Relaxed structures from a DFT study of the aqueous equilibrium [Al(H2O)6]³⁺ + C5H8NO2⁻ ⇌ [Al(C5H9NO2)(OH)(H2O)4]²⁺ + H2O; ligand, in any protonation state: L-prolinate

They can include metastable forms and fragments. Learned potentials proposed many of the starting structures.

A dissolved species (1 Al, 5 C, 18 H, 1 N and 7 O atoms, charge +2, singlet), relaxed in B3LYP-D4 in a continuum of water:
32
pbc="F F F"
Al -0.267 -1.773 1.286
O 1.99 -0.876 -1.037
C 0.888 -0.311 -0.988
O -0.078 -0.627 -0.207
C 0.635 0.881 -1.909
C 1.475 2.115 -1.519
C 0.57 2.868 -0.538
C -0.808 2.736 -1.176
N -0.797 1.341 -1.768
H 0.809 0.559 -2.943
H 2.443 1.823 -1.094
H 1.659 2.722 -2.418
H 0.582 2.386 0.453
H 0.856 3.921 -0.412
H -0.939 3.438 -2.009
H -1.654 2.818 -0.485
H -1.29 1.311 -2.668
O 0.621 -0.345 2.301
O 1.418 -2.605 0.813
O -0.478 -2.663 2.807
O -2.029 -0.925 1.42
O -1.117 -3.092 0.092
H -2.193 -0.061 1.006
H -0.712 -3.974 0.038
H 2.038 -2.809 1.532
H -0.805 -3.568 2.737
H 0.493 -0.318 3.264
H 1.898 -2.068 0.115
H -1.274 0.677 -1.136
H -2.458 -0.919 2.291
H -2.076 -3.23 0.172
H 0.6 0.572 1.981

A dissolved species (1 Al, 5 C, 16 H, 1 N and 6 O atoms, charge +2, singlet), relaxed in B3LYP-D4 in a continuum of water:
29
pbc="F F F"
Al 0.146 -0.567 -1.109
O 1.008 1.05 -1.233
C 0.678 2.01 -0.423
O 1.206 3.12 -0.432
C -0.466 1.694 0.546
C -0.124 1.965 2.022
C 0.353 0.6 2.527
C -0.608 -0.362 1.841
N -0.82 0.23 0.467
H -1.323 2.295 0.208
H 0.62 2.765 2.127
H -1.036 2.272 2.556
H 1.388 0.407 2.202
H 0.314 0.507 3.622
H -1.577 -0.384 2.359
H -0.229 -1.388 1.758
H -1.815 0.157 0.245
O -0.812 -2.22 -0.918
O 1.594 -1.283 -0.068
O 1.011 -1.257 -2.681
O -1.28 0.055 -2.268
H -1.892 -0.565 -2.7
H -1.159 -2.566 -0.078
H 1.749 -2.235 0.041
H 0.561 -1.348 -3.537
H -1.102 0.776 -2.897
H 2.455 -0.833 -0.063
H -0.571 -2.986 -1.467
H 1.732 -1.909 -2.647

A dissolved species (1 Al, 5 C, 18 H, 1 N and 7 O atoms, charge +2, singlet), relaxed in B3LYP-D4 in a continuum of water:
32
pbc="F F F"
Al 0.212 -1.053 1.923
O 2.372 0.171 -0.344
C 1.193 -0.046 -0.658
O 0.312 -0.599 0.091
C 0.714 0.385 -2.044
C 0.683 1.917 -2.21
C -0.726 2.296 -1.744
C -1.592 1.193 -2.343
N -0.721 -0.043 -2.243
H 1.344 -0.112 -2.792
H 1.485 2.399 -1.636
H 0.82 2.165 -3.273
H -0.79 2.282 -0.644
H -1.041 3.289 -2.094
H -1.788 1.364 -3.409
H -2.534 1.002 -1.818
H -0.82 -0.64 -3.073
O -0.109 0.861 2.226
O 2.135 -0.839 2.039
O -0.038 -1.316 3.661
O -1.665 -1.416 1.495
O 0.57 -2.928 1.429
H -2.309 -1.353 2.22
H -0.15 -3.572 1.534
H 2.492 -0.393 2.824
H 0.161 -2.197 4
H -0.531 1.126 3.06
H 2.496 -0.391 1.219
H -0.99 -0.612 -1.423
H -2.072 -1.019 0.706
H 1.37 -3.339 1.798
H -0.482 1.418 1.522

A dissolved species (1 Al, 5 C, 18 H, 1 N and 7 O atoms, charge +2, singlet), relaxed in B3LYP-D4 in a continuum of water:
32
pbc="F F F"
Al 0.293 -1.062 1.957
O 2.078 -0.72 -0.871
C 0.869 -0.448 -0.864
O 0.083 -0.568 0.141
C 0.235 0.087 -2.148
C 0.773 1.472 -2.558
C -0.19 2.448 -1.875
C -1.547 1.783 -2.076
N -1.246 0.305 -1.936
H 0.376 -0.67 -2.931
H 1.821 1.599 -2.257
H 0.713 1.571 -3.652
H 0.04 2.535 -0.801
H -0.166 3.454 -2.316
H -1.929 1.939 -3.092
H -2.315 2.055 -1.343
H -1.804 -0.256 -2.59
O -0.133 -2.881 1.373
O -1.592 -0.533 2.067
O 0.313 -1.649 3.632
O 2.189 -1.312 1.651
O 0.738 0.824 2.339
H 2.412 -1.191 0.68
H 1.555 1.003 2.834
H -2.125 -0.916 2.783
H 0.645 -1.039 4.302
H -0.616 -3.03 0.543
H -2.145 -0.513 1.268
H -1.472 -0.025 -0.983
H 2.589 -2.139 1.963
H 0.045 1.381 2.731
H -0.486 -3.504 2.03

A dissolved species with 12 outer waters (1 Al, 5 C, 42 H, 1 N and 19 O atoms, charge +2, singlet), relaxed in B3LYP-D4 in a continuum of water:
68
pbc="F F F"
Al 0.848 -0.439 0.591
O 2.602 0.087 -2.262
C 1.381 0.322 -2.215
O 0.61 0.047 -1.239
C 0.726 1.024 -3.404
C 1.255 2.453 -3.594
C 0.489 3.243 -2.524
C -0.907 2.6 -2.498
N -0.734 1.248 -3.16
H 0.849 0.393 -4.295
H 2.346 2.502 -3.484
H 0.993 2.799 -4.606
H 0.976 3.128 -1.544
H 0.434 4.317 -2.75
H -1.646 3.16 -3.083
H -1.293 2.446 -1.484
H -1.227 1.249 -4.08
O 0.576 -2.261 0.056
O -1.016 -0.003 0.687
O 0.929 -0.881 2.359
O 2.754 -0.619 0.295
O 1.26 1.457 0.905
H 2.957 -0.448 -0.662
H 2.003 1.64 1.5
H -1.556 -0.058 1.526
H 0.734 -0.137 2.955
H -0.251 -2.522 -0.432
H -1.608 -0.101 -0.104
H -1.171 0.501 -2.584
H 3.267 -1.429 0.585
H 0.513 2.069 1.176
H 0.81 -3.03 0.651
O -0.644 3.098 1.693
H -1.511 2.847 1.336
H -0.432 3.982 1.297
O -2.533 -3.923 1.318
H -3.455 -3.734 1.551
H -1.99 -3.423 1.979
O -2.338 -0.092 3.002
H -1.674 0.467 3.467
H -2.061 -1.01 3.22
O -0.188 1.421 3.905
H -0.119 1.819 4.786
H -0.287 2.17 3.28
O -1.726 -3.034 -1.073
H -1.692 -3.762 -1.711
H -2.111 -3.409 -0.232
O 0.125 5.426 0.536
H -0.489 6.176 0.59
H 0.242 5.273 -0.416
O 2.519 -2.743 3.309
H 2.64 -2.709 4.269
H 1.943 -1.961 3.046
O -2.408 -0.466 -1.551
H -2.288 -1.447 -1.494
H -3.362 -0.31 -1.613
O 1.194 -4.376 1.567
H 1.648 -3.947 2.331
H 0.364 -4.722 1.93
O -1.977 1.319 -5.691
H -2.451 2.152 -5.846
H -2.649 0.631 -5.817
O 4.174 -2.679 1.171
H 4.013 -3.494 0.669
H 3.696 -2.805 2.027
O -1.05 -2.522 3.133
H -0.753 -2.997 3.922
H -0.269 -1.974 2.828
